Relaxed surfaces of LaSr3O4 (Pm-3m)

Miller indices refer to the conventional cell with roughly a = 5.1 Å. A slab's termination, or an adsorbate's site, needn't be the most stable one. Unless it was free, the lattice is the bulk crystal's, which may come from another functional.

A (100) slab with Sr2O2 beyond the crystal's formula (La2O10Sr8), relaxed in r2SCAN+rVV10:
20
Lattice="5.125 0 0 0 5.125 0 0 0 25.89" pbc="T T F"
Sr 2.562 0 7.658
Sr 0 2.562 7.658
O 2.562 2.562 7.906
O 0 0 8.047
La 0 0 10.348
O 2.562 0 10.331
O 0 2.562 10.331
Sr 2.562 2.562 10.341
O 0 0 12.945
Sr 2.562 0 12.945
Sr 0 2.562 12.945
O 2.562 2.562 12.945
La 0 0 15.542
Sr 2.562 2.562 15.549
O 2.562 0 15.559
O 0 2.562 15.559
O 0 0 17.843
O 2.562 2.562 17.984
Sr 2.562 0 18.232
Sr 0 2.562 18.232

A (100) slab with Sr4O2 beyond the crystal's formula (La4O18Sr16), relaxed in r2SCAN+rVV10:
38
Lattice="7.2478 0 0 0 7.2478 0 0 0 25.89" pbc="T T F"
Sr 1.871 1.753 7.685
Sr 5.377 1.753 7.685
Sr 1.871 5.495 7.685
Sr 5.377 5.495 7.685
O 3.624 0 7.884
O 0 0 8.008
O 3.624 3.624 8.008
O 1.813 1.811 10.313
O 5.434 1.811 10.313
O 1.813 5.437 10.313
O 5.434 5.437 10.313
La 0 0 10.355
Sr 3.624 0 10.389
Sr 0 3.624 10.438
La 3.624 3.624 10.355
O 0 0 12.945
O 3.624 0 12.945
Sr 1.82 1.804 12.945
Sr 5.428 1.804 12.945
O 0 3.624 12.945
O 3.624 3.624 12.945
Sr 1.82 5.443 12.945
Sr 5.428 5.443 12.945
La 0 0 15.535
Sr 3.624 0 15.501
Sr 0 3.624 15.452
La 3.624 3.624 15.535
O 1.813 1.811 15.577
O 5.434 1.811 15.577
O 1.813 5.437 15.577
O 5.434 5.437 15.577
O 0 0 17.882
O 3.624 3.624 17.882
O 3.624 0 18.006
Sr 1.871 1.753 18.205
Sr 5.377 1.753 18.205
Sr 1.871 5.495 18.205
Sr 5.377 5.495 18.205

A (100) slab with La2Sr2O4 beyond the crystal's formula (La6O20Sr14), relaxed in r2SCAN+rVV10:
40
Lattice="7.2478 0 0 0 7.2478 0 0 0 25.89" pbc="T T F"
La 3.104 3.361 6.978
La 0.524 6.986 6.977
O 1.63 1.715 7.749
Sr 6.888 3.554 7.655
O 1.998 5.339 7.746
Sr 3.988 7.179 7.655
O 4.838 2.277 7.882
O 6.038 5.901 7.879
Sr 1.801 1.786 10.261
Sr 5.388 1.83 10.301
O 7.22 3.597 10.266
Sr 1.825 5.411 10.258
Sr 5.486 5.453 10.298
O 3.655 7.222 10.266
O 0.041 0.019 10.611
O 3.586 3.645 10.611
O 5.426 1.822 12.945
Sr 0.008 3.619 12.945
La 3.615 3.633 12.945
O 1.814 5.434 12.945
O 5.448 5.435 12.936
La 0.006 7.241 12.945
Sr 3.629 7.24 12.945
O 1.812 1.8 12.954
O 3.602 3.662 15.278
O 7.229 7.207 15.278
O 3.651 0.027 15.624
Sr 1.795 1.762 15.592
Sr 5.418 1.86 15.588
O 0.026 3.593 15.624
Sr 1.837 5.423 15.632
Sr 5.462 5.447 15.629
O 1.347 1.209 18.01
O 4.971 2.41 18.007
O 1.909 5.25 18.144
O 5.533 5.618 18.141
Sr 3.694 0.36 18.235
Sr 0.069 3.259 18.235
La 3.887 4.144 18.913
La 0.262 6.723 18.914

A (100) slab with Sr2O2 beyond the crystal's formula (La4O18Sr14), relaxed in r2SCAN+rVV10:
36
Lattice="5.125 0 0 0 10.25 0 0 0 25.89" pbc="T T F"
La 0 0 7.117
O 2.562 0 7.648
Sr 2.562 2.545 7.62
Sr 2.562 7.705 7.62
O 0 2.051 7.884
O 0 8.199 7.884
Sr 2.562 0 10.187
Sr 0 2.575 10.227
O 2.562 2.585 10.247
Sr 0 7.675 10.227
O 2.562 7.665 10.247
Sr 2.562 5.125 10.323
O 0 0 10.601
O 0 5.125 10.651
La 0 0 12.945
O 2.562 0 12.945
O 0 2.548 12.945
Sr 2.562 2.538 12.945
La 0 5.125 12.945
O 2.562 5.125 12.945
O 0 7.702 12.945
Sr 2.562 7.712 12.945
O 0 5.125 15.239
O 0 0 15.289
O 2.562 2.585 15.643
Sr 2.562 5.125 15.567
O 2.562 7.665 15.643
Sr 2.562 0 15.703
Sr 0 2.575 15.663
Sr 0 7.675 15.663
O 0 2.051 18.006
O 0 8.199 18.006
O 2.562 0 18.242
Sr 2.562 2.545 18.27
Sr 2.562 7.705 18.27
La 0 0 18.773
